Relaxed structures: amorphous Si55Ge40Ti5 oxide

A learned potential made each cell by melting and quenching, and DFT then relaxed it at 0 K.

A cell of the glass, with its volume free (Ge13O66Si18Ti2), relaxed in r2SCAN+rVV10:
99
Lattice="11.22 0 0 0 11.22 0 0 0 11.22" pbc="T T T"
Si 2.408 6.181 0.151
O 9.36 8.089 0.242
O 4.664 9.002 0.64
O 1.757 4.793 0.671
O 3.974 6.295 0.676
Ge 9.15 6.439 0.782
O 10.777 3.329 0.878
O 1.952 7.559 0.934
O 2.252 0.184 1.322
O 5.624 3.965 1.346
O 7.553 6.079 1.455
Ti 3.65 7.808 1.596
O 3.894 2.073 2.072
O 10.341 6.246 2.063
O 10.154 0.85 2.217
Ge 10.921 2.419 2.379
Si 2.607 1.218 2.521
Si 4.776 3.326 2.553
O 6.384 8.304 2.649
O 8.309 10.136 2.61
O 1.4 2.284 2.696
Ge 7.1 6.721 3.029
O 5.856 11.012 3.08
O 3.857 4.484 3.196
Si 6.862 9.728 3.245
Si 9.179 0.118 3.291
O 3.72 7.19 3.341
O 5.838 2.768 3.644
Si 10.175 6.872 3.56
O 10.638 8.423 3.659
O 2.881 0.497 3.949
O 8.136 1.227 3.86
O 10.316 3.127 3.865
Ge 6.407 1.193 4.04
Si 4.271 5.826 4.013
O 5.923 5.879 3.983
O 8.579 6.819 3.957
O 11.111 6.107 4.645
O 10.008 10.754 4.559
O 7.065 9.545 4.844
Si 10.596 9.316 5.015
O 0.688 1.553 5.403
Si 10.749 2.681 5.377
O 3.677 5.601 5.512
Ti 2.43 1.153 5.593
O 0.855 9.469 5.634
O 5.885 0.998 5.68
O 3.332 2.701 5.857
O 9.445 2.204 6.209
O 0.147 3.924 6.209
O 9.685 8.608 6.158
Ge 10.902 5.583 6.301
Si 6.561 9.128 6.31
O 4.954 8.927 6.363
Ge 3.718 4.22 6.607
O 9.279 6.038 6.729
O 7.277 7.754 6.751
O 2.449 11.098 6.891
Si 8.849 7.56 7.083
Si 1.535 9.763 7.082
Ge 6.43 0.702 7.298
O 5.319 4.236 7.338
O 7.016 10.27 7.383
O 2.452 8.486 7.5
O 0.64 6.143 7.652
Si 9.174 2.183 7.808
Ge 4.144 8.29 7.785
O 2.603 4.393 7.931
O 7.658 1.669 8.032
O 4.72 6.676 8.01
O 4.923 0.974 8.112
O 0.341 9.951 8.165
O 9.284 3.68 8.421
O 10.322 1.284 8.516
Si 5.588 5.402 8.462
O 9.129 7.833 8.649
Si 1.491 5.254 8.719
O 7.194 5.617 8.659
O 4.543 9.158 9.224
Ge 10.672 10.972 9.255
Ge 8.297 4.559 9.538
O 0.602 4.23 9.645
Ge 4.594 0.799 9.807
O 2.191 6.293 9.771
O 9.122 10.376 9.786
O 5.015 4.936 9.908
O 2.962 0.204 9.971
Ge 8.591 8.739 10.032
O 6.882 8.573 10.339
O 7.363 3.398 10.468
Si 5.488 9.38 10.524
O 4.615 2.328 10.591
O 9.378 5.434 10.597
O 5.791 10.985 10.553
O 0.422 11.177 10.676
Ge 5.68 3.656 10.875
Si 1.83 0.649 11.034
O 1.679 2.262 10.999
Si 0.868 3.647 11.144

A cell of the glass, with its volume free (Ge14O68Si19Ti), relaxed in r2SCAN+rVV10:
102
Lattice="11.3897 0 0 0 11.3897 0 0 0 11.3897" pbc="T T T"
O 2.974 0.231 0.022
O 3.391 3.393 0.149
Ge 8.64 3.577 0.612
O 10.625 8.87 0.799
O 2.336 5.704 0.855
O 3.752 8.077 0.99
Si 5.296 8.541 1.009
Si 5.904 0.066 1.275
O 4.807 1.366 1.313
O 9.893 4.455 1.495
O 6.195 7.344 1.629
O 7.283 3.233 1.666
O 5.348 10.007 1.734
Ge 2.935 6.907 1.974
O 7.138 0.398 2.213
Si 9.975 9.228 2.27
O 8.525 8.527 2.381
O 9.857 10.816 2.438
O 9.34 1.934 2.485
O 1.629 7.662 2.788
O 0.59 0.902 2.933
Ge 4.299 2.198 2.916
Ge 7.385 7.321 2.895
Ge 7.466 1.971 2.958
Si 10.347 0.813 3.077
O 3.641 3.806 3.07
Ge 9.556 4.872 3.151
O 8.013 5.731 3.201
O 3.978 6.331 3.244
O 3.078 1.137 3.516
O 10.864 8.76 3.52
O 5.794 2.235 3.672
O 10.868 5.899 3.663
Si 0.913 8.306 4.07
Si 1.593 1.312 4.16
Si 3.866 5.005 4.159
O 6.42 7.839 4.224
O 9.67 3.791 4.54
O 1.212 2.835 4.581
O 10.256 1.054 4.705
O 7.839 1.95 4.693
O 1.756 9.543 4.672
O 5.161 4.9 5.118
Si 9.323 2.319 5.158
O 2.602 5.1 5.184
Ge 10.894 6.135 5.409
O 0.682 7.413 5.417
O 1.622 0.502 5.578
Ge 5.945 8.168 5.83
Ge 1.498 3.952 5.874
O 9.303 6.576 5.943
O 6.094 9.89 6.011
O 4.252 7.696 6.057
Si 1.734 10.364 6.074
O 0.104 4.843 6.421
Si 5.682 4.596 6.617
O 7.285 4.862 6.596
O 9.414 2.37 6.775
O 3.087 10.005 6.943
O 8.02 0.082 6.982
O 5.339 3.075 7.018
Si 8.125 6.2 6.984
O 7.058 7.433 6.965
O 0.487 9.984 7.088
Si 6.569 10.791 7.244
O 2.037 3.171 7.343
Ge 3.358 8.323 7.46
O 5.468 0.552 7.55
Si 8.626 1.368 7.767
O 4.962 5.489 7.773
Si 5.779 2.019 8.145
O 1.749 7.907 8.102
O 7.37 2.141 8.463
O 8.767 5.992 8.456
Si 0.736 9.153 8.481
O 6.664 9.864 8.57
O 4.4 7.847 8.784
O 9.628 0.836 8.918
Ge 1.426 3.181 8.967
Si 5.037 6.382 9.133
O 10.786 8.658 9.254
O 11.154 2.889 9.35
O 1.573 10.134 9.489
O 2.289 1.73 9.592
O 4.984 2.225 9.551
O 6.546 6.462 9.669
O 1.849 4.621 9.838
Si 8.08 6.036 9.934
Si 10.349 1.674 10.096
O 4.196 5.671 10.327
Ge 6.87 9.994 10.267
Ge 1.596 0.211 10.374
O 8.573 9.942 10.644
O 8.097 4.634 10.714
Ge 9.756 8.644 10.684
O 8.889 7.143 10.805
O 0.002 0.681 10.88
Ti 3.928 1.8 10.934
O 5.854 8.748 10.899
Si 2.961 4.891 10.997
O 6.222 0.064 11.052
O 9.262 2.215 11.12

A cell of the glass, with its volume free (Ge13O66Si18Ti2), relaxed in r2SCAN+rVV10:
99
Lattice="11.1911 0 0 0 11.1911 0 0 0 11.1911" pbc="T T T"
Ge 4.832 0.686 0.002
O 2.249 8.957 0.025
Si 10.329 2.61 0.266
O 6.338 1.486 0.418
Si 9.063 9.48 0.374
Si 7.874 1.119 0.638
O 8.044 10.713 0.567
O 2.216 3.885 0.731
O 10.54 10.035 0.745
O 1.481 11.165 0.669
O 6.766 6.36 0.853
Si 6.075 4.899 1.049
O 9.742 3.89 1.121
O 2.508 6.681 1.161
O 8.689 8.192 1.242
O 10.988 1.571 1.325
O 4.048 11.163 1.385
Ge 2.732 9.97 1.45
O 4.647 4.914 1.772
Ge 2.917 5.116 1.773
Si 0.026 11.187 1.761
Si 7.478 7.342 1.902
O 8.309 1.69 2.15
O 6.966 4.055 2.121
Ge 8.568 3.516 2.344
O 6.378 8.386 2.463
O 3.485 8.779 2.465
O 1.213 10.3 2.74
O 8.089 6.47 3.135
O 10.175 11.163 3.095
O 7.222 10.703 3.24
O 2.29 4.793 3.371
Ge 8.599 0.426 3.765
Si 6.561 9.337 3.773
O 9.279 4.006 3.853
Si 3.841 8.662 4.024
O 4.213 7.153 4.433
O 5.098 9.627 4.393
Ge 1.185 10.122 4.542
O 8.091 1.88 4.622
O 7.461 8.455 4.825
Ti 7.886 6.688 4.923
O 2.539 9.12 4.865
O 1.514 0.581 4.956
Si 2.259 4.602 4.976
Si 9.163 2.967 5.101
O 10.614 2.27 5.33
O 10.995 9.374 5.298
O 8.787 10.803 5.347
O 1.941 3.067 5.412
O 6.304 5.911 5.456
O 3.721 4.927 5.609
O 1.031 5.484 5.575
Si 0.94 1.879 5.731
Si 4.711 6.216 5.674
O 9.505 6.395 5.711
Si 9.738 9.875 6.159
O 8.623 3.723 6.404
Ge 10.939 6.006 6.631
O 4.434 6.98 7.078
O 9 8.73 7.081
O 1.721 9.773 7.203
O 0.861 1.34 7.287
O 0.384 7.429 7.364
O 3.521 1.595 7.528
O 4.69 10.274 7.633
O 9.997 10.832 7.626
Ti 3.039 11.019 7.704
Si 9.245 3.725 7.909
O 10.476 4.803 7.853
Si 1.309 8.487 8.134
O 9.769 2.216 8.185
Si 10.799 1.011 8.263
O 7.248 10.65 8.439
O 5.483 3.3 8.462
Ge 8.69 9.702 8.501
O 6.342 5.796 8.638
Ge 5.049 6.964 8.723
Ge 3.887 2.676 8.841
Si 5.774 9.976 8.785
O 2.612 7.908 8.889
O 6.05 8.396 8.908
O 2.582 3.841 8.985
O 8.075 3.98 8.972
Si 6.503 4.313 9.225
O 0.369 9.116 9.333
O 2.632 10.961 9.416
O 0.024 0.533 9.722
O 8.997 8.994 10.015
O 1.255 5.982 10.117
O 4.223 6.559 10.226
O 5.304 10.522 10.217
O 0.082 3.264 10.314
Ge 1.54 4.273 10.346
Ge 1.168 10.391 10.255
O 3.915 1.946 10.441
Ge 2.558 7.165 10.593
O 6.146 4.201 10.796
O 8.963 1.863 10.872

A cell of the glass, with its volume free (Ge13O66Si18Ti2), relaxed in r2SCAN+rVV10:
99
Lattice="11.6933 0 0 0 11.6933 0 0 0 11.6933" pbc="T T T"
Ge 4.013 7.624 0.299
O 8.421 7.872 0.435
O 1.192 2.312 0.484
Ge 9.693 2.78 0.604
O 2.515 11.268 0.65
Si 7.125 3.967 0.726
Ge 9.559 9.133 0.744
O 5.719 3.178 0.773
Si 2.637 2.939 0.888
O 5.619 7.416 0.997
O 2.589 4.541 1.061
O 10.023 4.427 1.186
O 8.947 10.73 1.206
O 2.668 7.216 1.335
O 0.007 0.052 1.352
Si 1.437 11.168 1.866
O 9.623 1.677 2.008
Ge 10.127 0.008 2.107
Si 2.315 5.789 2.057
O 10.511 8.505 2.061
O 3.289 2.313 2.237
O 7.692 4.186 2.253
O 0.744 5.687 2.495
O 1.123 9.69 2.472
Si 9.192 4.759 2.566
O 1.927 0.331 3.15
O 9.013 6.296 3.079
Si 11.38 9.331 3.162
O 3.273 5.711 3.364
Si 3.196 1.266 3.467
O 10.531 10.719 3.533
O 4.516 0.336 3.652
O 10.169 4.093 3.701
Ge 0.088 4.757 3.838
O 1.115 3.433 4.254
O 11.641 8.433 4.462
O 7.218 7.754 4.633
Ge 8.458 6.542 4.734
O 5.514 9.808 4.654
O 3.057 1.984 4.905
Si 5.146 11.364 4.981
Ti 3.658 5.92 5.117
O 0.154 5.848 5.175
O 7.92 4.962 5.316
O 6.522 0.461 5.415
Si 2.125 3.151 5.501
O 5.396 5.888 5.515
Si 11.27 7.306 5.564
Ge 6.617 8.962 5.714
O 9.674 7.246 5.755
O 3.031 4.435 5.886
O 2.811 7.301 5.922
O 7.829 10.07 6.321
O 4.161 11.316 6.288
Ge 6.638 5.147 6.515
Si 7.369 11.595 6.701
O 1.345 2.773 6.842
O 11.2 10.839 6.872
O 8.788 0.612 6.97
O 0.315 7.62 6.956
Si 1.911 7.88 7.132
O 2.026 9.502 7.055
O 6.075 3.708 7.308
O 5.823 8.606 7.26
O 7.502 6.328 7.547
Si 0.938 10.533 7.645
Si 10.172 0.176 7.666
O 1.633 0.308 7.786
O 4.027 1.882 7.805
Ge 4.579 0.219 7.884
O 11 1.55 7.874
O 6.347 0.033 7.979
Si 0.913 1.762 7.998
O 5.028 6.227 8.25
Ge 6.346 7.36 8.368
Ge 4.809 3.286 8.467
O 2.343 7.161 8.535
O 3.417 4.309 8.875
Ge 3.538 6.039 9.116
O 0.526 9.873 9.078
O 9.898 11.158 9.119
O 3.866 11.197 9.328
O 1.191 2.334 9.494
O 5.698 2.715 9.873
O 6.694 7.825 10.003
Si 11.128 10.592 10.042
O 0.273 0.179 10.589
Si 0.447 1.771 10.829
O 3.904 6.388 10.766
O 10.643 2.376 10.933
O 10.616 9.482 11.089
Ti 3.906 11.035 11.147
Si 5.116 2.206 11.303
O 3.53 2.524 11.305
O 4.106 9.26 11.402
O 5.21 0.587 11.551
O 8.093 2.916 11.642
O 7.119 5.37 11.585
Ge 6.96 7.108 11.6

A cell of the glass, with its volume free (Ge14O68Si19Ti), relaxed in r2SCAN+rVV10:
102
Lattice="11.8249 0 0 0 11.8249 0 0 0 11.8249" pbc="T T T"
O 10.004 9.513 0.102
O 6.416 2.296 0.247
O 2.149 0.872 0.335
Si 8.518 10.086 0.466
O 8.36 11.719 0.483
O 1.464 10.132 0.82
O 5.228 8.715 1.215
Si 2.089 11.489 1.436
Si 5.94 2.84 1.706
O 4.38 3.252 1.714
O 3.647 11.19 1.854
O 8.198 9.637 1.972
O 6.781 4.101 2.315
Ge 4.59 9.824 2.407
O 1.046 0.044 2.642
O 6.168 1.544 2.652
O 2.131 4.411 2.694
Si 3.325 3.311 2.935
O 2.627 1.876 3.168
O 0.079 2.595 3.165
O 3.426 8.876 3.317
O 6.014 10.367 3.25
Si 7.643 10.204 3.378
Si 1.126 1.381 3.551
O 11.388 5.509 3.582
Ge 0.691 4.184 3.681
O 8.564 5.457 3.723
Si 7.376 4.361 3.825
O 8.166 11.684 3.808
Ti 7.115 1.305 4.135
O 3.944 6.028 4.091
O 7.928 2.913 4.341
O 4.133 3.523 4.326
Ge 3.948 7.71 4.493
O 8.246 9.197 4.484
Ge 10.006 5.748 4.652
O 6.252 4.91 4.87
O 5.628 7.997 4.863
Si 4.635 4.878 5.028
O 0.966 1.155 5.163
O 9.982 7.357 5.311
O 5.795 1.117 5.359
O 1.247 4.008 5.355
Si 8.94 8.511 5.768
O 10.097 4.559 5.91
O 2.887 7.897 5.853
O 6.104 10.439 6.045
Ge 1.15 2.512 6.294
Ge 6.149 8.733 6.367
Si 5.849 0.108 6.602
O 4.14 4.99 6.565
O 7.682 7.94 6.641
O 9.737 9.586 6.693
O 2.715 2.35 7.086
O 7.191 0.549 7.427
O 11.622 2.745 7.399
Si 3.319 8.097 7.399
O 4.545 0.159 7.537
Ge 10.489 4.091 7.529
O 4.916 8.377 7.538
O 1.767 0.012 7.931
O 2.37 9.25 7.933
Ge 3.164 1.019 8.13
Si 3.804 5.304 8.123
Si 10.167 9.932 8.215
O 8.95 3.628 8.251
O 3.101 6.757 8.266
O 11.744 10.161 8.338
O 11.088 5.396 8.564
O 7.071 9.76 8.614
Si 1.481 10.401 8.587
O 9.396 11.263 8.787
Ge 7.656 11.424 8.793
O 2.71 4.364 8.855
O 5.244 5.193 8.859
O 9.812 8.677 9.192
O 7.136 7.277 9.631
O 3.507 1.224 9.84
Si 6.749 8.834 9.909
O 1.192 2.464 10.026
Ge 8.727 3.651 9.996
O 6.691 0.173 10.139
Ge 6.233 5.853 10.121
O 1.939 10.425 10.146
Si 1.876 3.984 10.186
Si 11.11 5.376 10.214
O 5.166 8.937 10.253
O 8.673 1.992 10.491
O 7.375 4.613 10.562
O 0.84 5.135 10.64
O 10.233 4.121 10.736
Ge 10.552 8.354 10.739
O 0.446 8.435 10.782
Si 2.459 1.849 10.929
O 10.37 6.636 10.92
O 7.558 9.397 11.193
O 2.915 3.4 11.334
Si 1.696 9.295 11.289
Ge 7.487 1.104 11.385
O 5.158 6.349 11.444
O 2.845 8.177 11.52
Ge 4.56 8.002 11.597

A cell of the glass, with its volume free (Ge13O66Si18Ti2), relaxed in r2SCAN+rVV10:
99
Lattice="11.5871 0 0 0 11.5871 0 0 0 11.5871" pbc="T T T"
Si 8.432 11.446 0.066
O 0.939 6.058 0.175
O 11.039 8.865 0.207
O 7.403 6.548 0.327
O 10.902 3.517 0.417
Si 3.703 8.322 0.36
O 4.48 9.747 0.462
O 6.86 11.217 0.484
Ge 0.638 7.686 0.749
O 2.142 8.568 0.72
Ge 9.858 2.321 1.151
O 9.411 10.901 1.192
O 4.399 7.349 1.464
Ge 5.543 3.764 1.57
O 3.966 4.559 1.597
Ge 10.208 9.419 1.684
O 10.974 1.316 2.03
O 8.758 8.51 2.046
Ti 7.725 7.074 2.11
O 5.305 2.174 2.25
O 8.8 2.977 2.408
Ge 3.661 6.088 2.389
O 11.469 7.672 2.392
O 6.662 4.764 2.506
O 9.031 5.933 2.657
O 1.991 6.441 2.674
O 11.127 10.288 2.92
Si 10.672 0.243 3.219
Ge 8.297 4.444 3.179
O 6.569 7.398 3.518
Si 0.89 7.191 3.594
O 9.121 0.256 3.687
Si 5.4 1.907 3.85
O 4.293 6.074 3.996
O 6.67 0.997 4.15
O 1.363 8.497 4.42
O 11.563 0.767 4.464
O 4.014 1.274 4.451
O 5.629 3.347 4.577
O 0.255 6.113 4.616
Si 8.061 0.581 4.833
O 8.448 4.479 4.904
Ge 4.588 4.682 5.032
O 2.983 3.917 5.07
Ge 6.26 7.136 5.222
Ge 3.142 2.238 5.625
O 7.775 10.85 5.746
O 8.65 1.743 5.823
O 7.91 6.992 5.827
Si 0.417 0.502 5.982
O 5.639 5.638 6.024
O 5.332 8.412 5.979
Si 1.295 9.015 5.967
O 1.765 1.384 6.223
Si 8.532 5.533 6.16
O 0.695 10.5 6.174
Ge 0.046 6.269 6.347
O 2.81 8.992 6.482
O 10.041 5.752 6.701
O 0.372 7.938 6.788
O 10.892 1.044 7.037
O 4.074 2.601 7.084
Si 4.176 8.442 7.124
O 1.108 5.186 7.195
Si 9.358 1.537 7.287
Si 7.431 10.936 7.328
O 7.776 4.845 7.397
O 5.917 11.518 7.52
O 3.95 6.978 7.783
O 8.496 0.371 8.005
O 7.596 9.476 8.008
O 9.259 2.86 8.225
O 4.54 9.466 8.314
O 3.367 0.286 8.429
Ti 3.212 2.101 8.586
O 1.624 2.99 8.617
Si 4.75 11.044 8.552
Si 8.095 3.922 8.66
Si 1.266 4.571 8.689
O 6.731 3.143 9.072
Ge 3.886 6.307 9.383
O 11.47 4.765 9.519
O 2.462 5.328 9.475
O 5.248 5.27 9.709
O 8.615 7.536 9.701
Ge 7.933 9.128 9.679
O 4.244 2.781 9.883
O 8.443 4.88 9.932
Si 5.567 3.703 10.049
O 5.274 11.297 10.058
O 8.746 10.551 10.317
O 3.792 7.634 10.489
O 6.479 9.01 10.64
Si 8.499 6.29 10.752
Ge 11.184 5.04 11.211
Si 5.761 10.337 11.256
O 9.928 6.186 11.525
O 8.841 1.458 11.574
O 6.139 3.577 11.558
